Relaxed structures: Fd-3m C(100) on F-43m BeTe(100)

5 cells of C(100) on 2 of BeTe(100), with [031] along [001]; the film is strained by +0.3% and +0.3% in the plane and +0.0% along its normal. The learned potential PET-MAD placed the film on the substrate, for up to three pairs of terminations. DFT then relaxed up to 6 Å on each side of the interface, with the rest of the substrate held and the rest of the film rigid, and the same atoms of each slab alone.

The interface (Be14C80H10Te14), relaxed in r2SCAN+rVV10:
118
Lattice="3.9915 3.9915 0 -3.9915 3.9915 0 0 0 48" pbc="T T F"
Te -1.99 3.984 6.546
Be -3.439 3.992 8.304
Be -0.546 3.994 8.311
Te 0 1.996 9.556
Te 0.002 5.991 9.558
Be 1.996 2.022 10.981
Be 1.996 5.963 10.982
Te -1.996 3.992 12.384
Te 1.996 3.992 12.384
Be 0 0 13.795
Be 0 3.991 13.795
Te 0 1.996 15.206
Te 0 5.987 15.206
Be -1.996 1.996 16.617
Be 1.996 1.996 16.617
Te -1.996 3.992 18.029
Te 1.996 3.992 18.029
Be 0 0 19.44
Be 0 3.991 19.44
Te -0.011 6.048 20.844
Te 0.005 1.934 20.851
Be 1.999 2.009 22.285
Be 1.987 5.99 22.253
Te 1.477 4.018 23.629
Te -1.454 3.967 23.719
Te -0.15 0.577 25.664
Be -0.768 2.969 26.257
Be 0.294 6.198 26.37
C -2.204 2.54 27.198
C 0.569 3.474 27.294
C -1.017 5.589 27.301
C 2.158 4.013 27.402
C -2.591 5.056 27.38
C -2.552 3.727 28.127
C 2.13 5.347 28.124
C 0.676 2.166 28.157
C 2.889 2.917 28.163
C -0.216 4.533 28.164
C -0.599 1.727 28.993
C 0.177 7.345 28.996
C 1.78 2.539 29.142
C -1.377 4.081 29.079
C 0.947 4.986 29.075
C -0.214 0.544 29.907
C -1.003 2.91 29.943
C 0.576 6.159 29.938
C 1.367 3.753 29.97
C -1.795 5.318 29.97
C -2.211 2.538 30.833
C 0.183 3.333 30.844
C 2.579 4.145 30.829
C -3.007 4.924 30.829
C -0.607 5.736 30.843
C 0.584 2.139 31.723
C -2.609 3.736 31.723
C -0.214 4.534 31.723
C 2.18 5.332 31.723
C -1.013 6.929 31.723
C -0.613 1.74 32.613
C 1.781 2.538 32.613
C -1.412 4.135 32.613
C 0.983 4.933 32.613
C 0.185 7.328 32.613
C -0.214 0.542 33.502
C -1.013 2.937 33.502
C 1.382 3.736 33.502
C -1.811 5.332 33.502
C 0.584 6.13 33.502
C -2.21 2.538 34.392
C 0.185 3.336 34.392
C 2.58 4.135 34.392
C -3.008 4.933 34.392
C -0.613 5.731 34.392
C 0.584 2.139 35.281
C -2.609 3.736 35.281
C -0.214 4.534 35.281
C 2.18 5.332 35.281
C -1.013 6.929 35.281
C -0.613 1.74 36.171
C 1.781 2.538 36.171
C -1.412 4.135 36.171
C 0.983 4.933 36.171
C 0.185 7.328 36.171
C -0.215 0.542 37.056
C -1.013 2.937 37.056
C 1.382 3.736 37.056
C -1.812 5.332 37.056
C 0.583 6.13 37.056
C -2.211 2.539 37.943
C 0.184 3.337 37.943
C 2.579 4.135 37.943
C -3.009 4.933 37.943
C -0.614 5.732 37.943
C 0.581 2.139 38.825
C -2.612 3.735 38.825
C -0.217 4.534 38.825
C 2.178 5.332 38.825
C -1.016 6.929 38.825
C -0.619 1.74 39.725
C 1.776 2.538 39.725
C -1.417 4.134 39.725
C 0.978 4.933 39.725
C 0.179 7.328 39.725
C -0.074 0.59 40.558
C -0.872 2.985 40.558
C 1.523 3.783 40.558
C -1.671 5.38 40.558
C 0.724 6.178 40.558
H 0.882 0.906 40.81
H -2.311 2.503 40.81
H 0.084 3.301 40.81
H 2.479 4.099 40.81
H -0.714 5.696 40.81
H -0.454 0.468 41.573
H -1.252 2.863 41.573
H 1.142 3.662 41.573
H -2.051 5.258 41.573
H 0.344 6.057 41.573

The strained slab of Fd-3m C(100) alone (C80H10), relaxed in r2SCAN+rVV10:
90
Lattice="3.9915 3.9915 0 -3.9915 3.9915 0 0 0 28" pbc="T T F"
C -0.85 5.686 6.843
C 0.368 0.746 7.033
C -1.771 2.719 7.026
C -0.462 3.16 7.038
C 3.058 4.287 7.028
C -0.35 4.558 7.647
C 0.402 2.105 7.711
C -2.698 3.731 7.706
C 2.194 5.346 7.701
C -1.01 6.892 7.667
C 1.673 2.54 8.538
C 0.921 4.916 8.53
C -0.701 1.729 8.746
C -1.55 4.203 8.651
C 0.15 7.241 8.656
C 1.303 3.733 9.451
C -1.909 5.363 9.505
C 0.518 6.086 9.51
C -0.281 0.51 9.553
C -1.109 2.952 9.55
C 0.903 0.936 10.418
C -2.293 2.524 10.417
C 0.104 3.34 10.395
C 2.499 4.113 10.397
C -0.696 5.72 10.398
C 0.502 2.129 11.292
C 2.897 2.927 11.292
C -2.691 3.726 11.292
C -0.296 4.524 11.292
C 2.099 5.322 11.292
C -0.695 1.73 12.181
C 1.7 2.528 12.181
C -1.494 4.125 12.181
C 0.901 4.923 12.181
C 0.103 7.318 12.181
C -0.296 0.533 13.071
C -1.095 2.928 13.071
C 1.3 3.726 13.071
C -1.893 5.322 13.071
C 0.502 6.121 13.071
C 0.901 0.932 13.96
C -2.292 2.528 13.96
C 0.103 3.327 13.96
C 2.498 4.125 13.96
C -0.695 5.722 13.96
C 0.502 2.129 14.85
C 2.897 2.927 14.85
C -2.691 3.726 14.85
C -0.296 4.524 14.85
C 2.099 5.322 14.85
C -0.695 1.73 15.74
C 1.7 2.528 15.74
C -1.494 4.125 15.74
C 0.901 4.923 15.74
C 0.103 7.318 15.74
C -0.297 0.533 16.625
C -1.095 2.927 16.625
C 1.3 3.726 16.625
C -1.893 5.322 16.625
C 0.501 6.121 16.625
C 0.901 0.932 17.512
C -2.292 2.529 17.512
C 0.103 3.327 17.512
C 2.497 4.125 17.512
C -0.696 5.722 17.512
C 0.499 2.129 18.394
C 2.894 2.927 18.394
C -2.694 3.726 18.394
C -0.299 4.524 18.394
C 2.096 5.322 18.394
C -0.701 1.73 19.294
C 1.694 2.528 19.294
C -1.499 4.125 19.294
C 0.896 4.923 19.294
C 0.098 7.318 19.294
C -0.156 0.58 20.127
C -0.954 2.975 20.127
C 1.441 3.773 20.127
C -1.752 5.37 20.127
C 0.643 6.168 20.127
H 0.801 0.896 20.379
H -2.393 2.493 20.379
H 0.002 3.291 20.379
H 2.397 4.089 20.379
H -0.796 5.686 20.379
H -1.334 2.854 21.142
H 1.061 3.652 21.142
H 3.456 4.45 21.142
H -2.132 5.249 21.142
H 0.262 6.047 21.142

The interface (Be14C80H10Te14), relaxed in r2SCAN+rVV10:
118
Lattice="3.9915 3.9915 0 -3.9915 3.9915 0 0 0 48" pbc="T T F"
Te -1.991 3.789 7.338
Te 1.998 4.192 7.34
Be -1.915 5.987 7.583
Be 0.003 0.01 8.803
Be 0.004 3.984 8.805
Te 0.015 1.995 10.261
Te -0.015 5.99 10.252
Be -1.996 1.996 11.658
Be 1.996 1.996 11.658
Te -1.996 3.992 13.07
Te 1.996 3.992 13.07
Be 0 0 14.481
Be 0 3.991 14.481
Te 0 1.996 15.892
Te 0 5.987 15.892
Be -1.996 1.996 17.303
Be 1.996 1.996 17.303
Te -1.996 3.992 18.714
Te 1.996 3.992 18.714
Be 0.008 4 20.097
Be 3.976 3.995 20.139
Te -0.013 2.038 21.523
Te -0.036 5.951 21.533
Be -2.027 2.072 22.908
Be 1.952 2.066 22.947
Te 2.207 4.071 24.175
Te -2.105 3.939 24.494
Be 0.149 4.058 25.41
C -0.16 2.811 26.591
C -2.762 2.942 26.562
C 0.669 5.361 26.583
C 2.756 3.677 26.696
C -1.682 6.297 26.776
C 0.936 2.212 27.344
C -1.425 2.938 27.364
C 1.744 4.609 27.416
C 0.15 7.699 27.37
C -0.604 5.499 27.452
C 0.569 0.985 28.227
C -1.776 1.779 28.321
C -1.048 4.238 28.261
C 1.304 3.465 28.354
C -0.207 6.603 28.419
C -0.61 1.398 29.184
C 2.55 3.029 29.236
C 0.129 3.823 29.203
C -2.236 4.602 29.158
C 0.995 6.197 29.237
C -0.234 2.61 30.086
C -2.615 3.413 30.095
C 2.963 4.216 30.105
C 0.565 5.01 30.108
C -1.84 5.807 30.086
C 0.965 2.216 30.985
C -1.43 3.014 30.985
C 1.763 4.611 30.985
C -0.632 5.409 30.985
C 0.167 7.804 30.985
C 0.566 1.018 31.875
C 1.364 3.413 31.875
C -1.031 4.212 31.875
C 2.162 5.808 31.875
C -0.233 6.607 31.875
C -0.632 1.417 32.764
C 2.561 3.014 32.764
C 0.167 3.812 32.764
C -2.228 4.611 32.764
C 0.965 6.207 32.764
C -0.233 2.615 33.654
C -2.628 3.413 33.654
C 2.961 4.212 33.654
C 0.566 5.01 33.654
C -1.829 5.808 33.654
C 0.965 2.216 34.543
C -1.43 3.014 34.543
C 1.763 4.611 34.543
C -0.632 5.409 34.543
C 0.167 7.804 34.543
C 0.566 1.018 35.433
C 1.364 3.413 35.433
C -1.031 4.212 35.433
C 2.162 5.808 35.433
C -0.233 6.607 35.433
C -0.632 1.417 36.318
C 2.561 3.014 36.318
C 0.166 3.812 36.318
C -2.228 4.61 36.318
C 0.965 6.207 36.318
C -0.232 2.615 37.206
C -2.627 3.413 37.206
C 2.961 4.211 37.206
C 0.566 5.01 37.206
C -1.829 5.808 37.206
C 0.965 2.213 38.088
C -1.43 3.011 38.088
C 1.763 4.608 38.088
C -0.632 5.406 38.088
C 0.166 7.801 38.088
C 0.565 1.013 38.987
C 1.364 3.408 38.987
C -1.031 4.206 38.987
C 2.162 5.803 38.987
C -0.233 6.601 38.987
C -0.584 1.558 39.821
C 2.609 3.155 39.821
C 0.214 3.953 39.821
C -2.181 4.751 39.821
C 1.012 6.348 39.821
H -0.268 2.514 40.073
H -2.663 3.313 40.073
H 2.925 4.111 40.073
H 0.53 4.909 40.073
H -1.865 5.708 40.073
H -0.706 1.178 40.835
H 2.487 2.774 40.835
H 0.093 3.573 40.835
H -2.302 4.371 40.835
H 0.891 5.968 40.835
